Relaxed structures: Fm-3m CdF2(110) on P21/c La2Si2O7(011)

4 cells of CdF2(110) on 1 of La2Si2O7(011), with [001] along [100]; the film is strained by +3.8% and +0.8% in the plane and −2.6% along its normal. The learned potential PET-MAD placed the film on the substrate, for up to three pairs of terminations. DFT then relaxed up to 6 Å on each side of the interface, with the rest of the substrate held and the rest of the film rigid, and the same atoms of each slab alone.

The interface (40 Cd, 80 F, 24 La, 84 O and 24 Si atoms), relaxed in r2SCAN+rVV10:
252
Lattice="5.4243 0 0 -0.0936 15.7818 0 0 0 53.76" pbc="T T F"
La 4.159 8.813 7.183
La 4.361 2.788 7.388
O 2.598 10.458 7.4
O 1.254 2.454 7.616
O 0.51 7.665 7.841
O -0.059 10.707 7.759
O 4.003 0.796 8.001
La 3.93 12.674 8.392
Si 1.398 10.665 8.493
O 2.923 4.249 8.587
O 0.158 4.462 8.658
O 3.037 7.548 8.707
Si 1.486 3.535 8.791
Si 1.482 7.847 9.132
O 5.3 14.545 9.066
O 1.75 12.05 9.224
Si 4.056 15.571 9.249
O 2.789 14.564 9.382
O 1.398 9.43 9.562
La 4.201 5.778 10.033
O 1.453 2.929 10.334
O 0.997 6.945 10.366
O 4.534 12.316 10.479
O 4.272 0.711 10.597
La 1.281 13.653 10.973
O 3.96 10.018 11.553
Si 1.524 3.777 11.72
O 2.748 4.847 11.719
O 3.736 7.356 11.806
Si 4.138 11.605 11.866
O 0.158 4.639 12
Si 4.211 0.273 12.147
Si 3.972 8.756 12.543
O 2.79 12.223 12.532
O -0.082 15.005 12.497
O 2.753 15.262 12.574
La 1.401 6.818 12.697
O -0.044 11.924 12.862
O 1.871 2.879 13.011
O 4.497 1.539 13.103
O 5.337 8.669 13.438
O 2.748 8.839 13.646
La 4.075 3.812 13.837
La 1.358 0.878 13.996
La 4.066 13.662 14.27
La 1.349 10.728 14.429
O 2.677 5.701 14.62
O 0.087 5.87 14.828
O 0.927 13.001 15.163
O 3.553 11.661 15.254
O 0.044 2.616 15.404
La 4.023 7.722 15.568
O 2.634 2.317 15.734
Si 1.452 5.784 15.723
O 2.578 15.059 15.692
O -0.011 15.317 15.769
Si 1.214 14.267 16.118
O 5.299 9.881 16.225
Si 1.278 2.92 16.416
O 1.738 7.153 16.523
Si 3.943 10.743 16.519
O 2.71 9.691 16.629
O 1.448 4.509 16.725
La 4.108 0.986 17.209
O 1.217 13.835 17.68
O 0.888 2.108 17.752
O 4.537 7.585 17.794
O 4.113 11.64 17.866
La 1.317 8.707 18.337
O 3.976 5.184 18.821
O 2.715 0.002 18.917
O 3.686 2.54 19.023
Si 1.388 14.732 19.027
Si 4.147 6.773 19.13
O 0.031 15.594 19.321
Si 4.117 11.208 19.428
Si 3.973 3.909 19.823
O 2.79 7.377 19.812
O 5.342 10.158 19.777
O 2.753 10.415 19.854
La 1.401 1.971 19.978
O 5.38 7.077 20.142
O 1.778 13.814 20.291
O 4.404 12.474 20.383
O 5.337 3.823 20.718
O 2.748 3.993 20.925
La 3.982 14.747 21.117
La 1.264 11.813 21.276
La 4.066 8.816 21.55
La 1.349 5.881 21.709
O 2.677 0.854 21.9
O 0.087 1.024 22.108
O 0.927 8.154 22.443
O 3.553 6.814 22.534
O -0.049 13.551 22.684
La 4.023 2.875 22.848
O -0.038 10.504 22.843
Si 1.448 0.899 22.99
O 2.578 10.213 22.972
O 2.506 13.202 23.058
Si 1.157 9.478 23.357
O 5.308 5.064 23.528
O 1.719 2.295 23.734
O 2.738 4.829 23.784
Si 3.943 5.924 23.813
Si 1.154 13.804 23.76
O 1.35 15.417 24.021
La 3.99 11.846 24.401
O 0.831 9.356 24.933
O 0.743 12.976 25.092
O 4.485 2.79 25.196
O 4.016 6.773 25.202
La 1.326 3.928 25.425
O 3.449 13.602 25.951
O 2.669 10.784 26.181
O 4.414 0.426 26.301
Si 1.456 9.708 26.413
Si 3.985 2.031 26.511
O 2.395 2.121 26.744
Si 4.106 6.104 26.71
O 0.089 5.32 26.777
O 2.805 5.169 26.895
Si 3.965 14.738 26.932
O 1.818 8.34 27.114
O 0.364 10.59 27.308
La 1.617 12.646 27.353
O 4.842 2.459 27.837
O 5.326 14.376 27.763
La 1.11 0.729 28.037
O 4.202 7.109 27.988
O 2.808 14.867 28.096
La 1.412 6.548 28.265
Cd 4.672 10.266 29.147
F 3.346 12.128 29.137
F 0.575 12.622 29.686
F 2.468 1.464 29.793
Cd 4.106 3.098 29.793
F 0.499 8.379 29.808
Cd 4.224 14.154 29.836
F 0.075 4.976 29.898
F 2.769 4.967 29.877
F 5.258 0.578 30.052
Cd 4.155 6.89 30.139
F 3.187 8.921 30.08
F -0.04 10.628 31.438
F 2.663 14.584 31.402
F 0.128 2.82 31.594
Cd 1.426 0.844 31.692
Cd 1.524 8.881 31.717
Cd 1.355 12.59 31.736
F 2.842 2.948 31.778
Cd 1.432 4.785 31.752
F 2.677 6.811 31.786
F 0 14.46 31.763
F 0.09 6.758 31.886
F 2.629 10.831 31.894
F 0.068 0.846 33.523
F 2.806 0.78 33.478
Cd 4.184 2.826 33.541
F 0.121 8.812 33.538
Cd 4.155 10.686 33.496
Cd 4.067 14.644 33.534
F 0.067 4.732 33.576
F 2.827 4.83 33.597
Cd 4.133 6.786 33.608
F 2.868 8.737 33.597
F -0.008 12.589 33.571
F 2.738 12.82 33.552
Cd 1.468 0.849 35.395
F 0.115 2.823 35.396
F 2.798 2.823 35.395
Cd 1.445 4.794 35.395
F 0.092 6.768 35.396
F 2.775 6.768 35.395
Cd 1.422 8.739 35.395
F 0.068 10.714 35.396
F 2.751 10.714 35.395
Cd 1.398 12.685 35.395
F 0.045 14.659 35.396
F 2.728 14.659 35.395
F 2.839 0.85 37.248
F 0.098 0.85 37.246
Cd 4.169 2.821 37.247
F 0.074 4.796 37.246
F 2.815 4.795 37.248
Cd 4.145 6.767 37.247
F 0.051 8.741 37.246
F 2.792 8.741 37.248
Cd 4.122 10.712 37.247
F 0.028 12.686 37.246
F 2.768 12.686 37.248
Cd 4.099 14.658 37.247
Cd 1.468 0.849 39.099
F 0.115 2.823 39.1
F 2.798 2.823 39.098
Cd 1.445 4.794 39.099
F 0.092 6.768 39.1
F 2.775 6.768 39.098
Cd 1.422 8.739 39.099
F 0.068 10.714 39.1
F 2.751 10.714 39.098
Cd 1.398 12.685 39.099
F 0.045 14.659 39.1
F 2.728 14.659 39.098
F 0.098 0.85 40.95
F 0.074 4.796 40.95
F 0.051 8.741 40.95
F 0.028 12.686 40.95
F 2.839 0.85 40.952
Cd 4.169 2.821 40.951
F 2.815 4.795 40.952
Cd 4.145 6.767 40.951
F 2.792 8.741 40.952
Cd 4.122 10.712 40.951
F 2.768 12.686 40.952
Cd 4.099 14.658 40.951
Cd 1.468 0.849 42.764
F 0.112 2.828 42.801
F 2.801 2.818 42.801
Cd 1.445 4.795 42.764
F 0.088 6.773 42.801
F 2.778 6.763 42.801
Cd 1.421 8.74 42.764
F 0.065 10.719 42.801
F 2.754 10.709 42.801
Cd 1.398 12.686 42.764
F 0.041 14.664 42.801
F 2.731 14.654 42.801
F 2.87 0.834 44.594
F 0.067 0.865 44.592
F 0.044 4.81 44.592
F 2.847 4.78 44.594
F 2.823 8.725 44.594
F 0.02 8.756 44.592
F -0.003 12.701 44.592
F 2.8 12.671 44.594
Cd 4.169 2.822 44.727
Cd 4.146 6.767 44.727
Cd 4.122 10.713 44.727
Cd 4.099 14.658 44.727
Cd 1.469 0.852 46.324
Cd 1.445 4.797 46.324
Cd 1.422 8.743 46.324
Cd 1.399 12.688 46.324
F 2.716 2.786 46.506
F 0.192 2.86 46.511
F 2.692 6.732 46.506
F 0.168 6.805 46.511
F 2.669 10.677 46.506
F 0.145 10.751 46.511
F 2.645 14.623 46.506
F 0.122 14.696 46.511

The strained slab of Fm-3m CdF2(110) alone (40 Cd and 80 F atoms), relaxed in r2SCAN+rVV10:
120
Lattice="5.4243 0 0 -0.0936 15.7818 0 0 0 30.24" pbc="T T F"
F 2.734 1.326 6.746
F 5.307 4.841 6.842
F 2.75 4.942 6.828
F -0.007 8.695 6.837
F 2.868 8.729 6.84
F 0.119 12.488 6.817
F 2.978 12.567 6.84
F 5.356 0.483 6.857
Cd 3.994 3.018 7.008
Cd 4.1 6.798 7.023
Cd 4.185 10.61 7.022
Cd 4.302 14.366 7.014
Cd 1.457 0.846 8.541
F 0.068 2.774 8.621
Cd 1.383 4.806 8.65
F 2.792 14.696 8.589
Cd 1.431 8.713 8.655
Cd 1.484 12.623 8.655
F 2.692 2.916 8.85
F 0.09 6.757 8.753
F 2.722 6.786 8.778
F 0.143 10.655 8.771
F 2.775 10.675 8.757
F 0.188 14.52 8.832
F 2.825 0.805 10.502
F 0.108 0.85 10.502
F 0.064 4.743 10.524
F 2.803 12.71 10.515
Cd 4.171 2.787 10.562
F 2.811 4.826 10.571
Cd 4.14 6.749 10.59
F 0.059 8.707 10.553
F 2.803 8.736 10.555
Cd 4.149 10.689 10.59
F 0.053 12.619 10.566
Cd 4.109 14.669 10.554
Cd 1.477 0.83 12.39
F 0.123 2.804 12.392
F 2.807 2.805 12.39
Cd 1.453 4.776 12.39
F 0.1 6.75 12.392
F 2.783 6.75 12.39
Cd 1.43 8.721 12.39
F 0.077 10.695 12.392
F 2.76 10.695 12.39
Cd 1.407 12.667 12.39
F 0.053 14.641 12.392
F 2.736 14.641 12.39
F 0.106 0.832 14.241
F 2.847 0.832 14.243
Cd 4.177 2.803 14.242
F 0.083 4.777 14.241
F 2.824 4.777 14.243
Cd 4.154 6.748 14.242
F 0.059 8.723 14.241
F 2.8 8.723 14.243
Cd 4.13 10.694 14.242
F 0.036 12.668 14.241
F 2.777 12.668 14.243
Cd 4.107 14.639 14.242
Cd 1.477 0.83 16.094
F 0.123 2.804 16.095
F 2.807 2.805 16.093
Cd 1.453 4.776 16.094
F 0.1 6.75 16.095
F 2.783 6.75 16.093
Cd 1.43 8.721 16.094
F 0.077 10.695 16.095
F 2.76 10.695 16.093
Cd 1.407 12.667 16.094
F 0.053 14.641 16.095
F 2.736 14.641 16.093
F 0.106 0.832 17.945
F 2.847 0.832 17.947
Cd 4.177 2.803 17.946
F 0.083 4.777 17.945
F 2.824 4.777 17.947
Cd 4.154 6.748 17.946
F 0.059 8.723 17.945
F 2.8 8.723 17.947
Cd 4.13 10.694 17.946
F 0.036 12.668 17.945
F 2.777 12.668 17.947
Cd 4.107 14.639 17.946
Cd 1.477 0.831 19.759
F 0.12 2.81 19.796
F 2.809 2.799 19.796
Cd 1.453 4.777 19.759
F 2.786 6.745 19.796
F 0.097 6.755 19.796
Cd 1.43 8.722 19.759
F 0.073 10.7 19.796
F 2.763 10.69 19.796
Cd 1.406 12.668 19.759
F 0.05 14.646 19.796
F 2.739 14.636 19.796
F 0.075 0.847 21.587
F 2.879 0.816 21.59
F 0.052 4.792 21.587
F 2.855 4.762 21.59
F 0.029 8.737 21.587
F 2.832 8.707 21.59
F 0.005 12.683 21.587
F 2.809 12.653 21.59
Cd 4.177 2.804 21.722
Cd 4.154 6.749 21.722
Cd 4.131 10.695 21.722
Cd 4.107 14.64 21.722
Cd 1.477 0.834 23.319
Cd 1.454 4.779 23.319
Cd 1.43 8.725 23.319
Cd 1.407 12.67 23.319
F 0.2 2.842 23.506
F 2.724 2.768 23.501
F 2.7 6.714 23.501
F 0.177 6.787 23.506
F 0.153 10.733 23.506
F 2.677 10.659 23.501
F 2.654 14.604 23.501
F 0.13 14.678 23.506
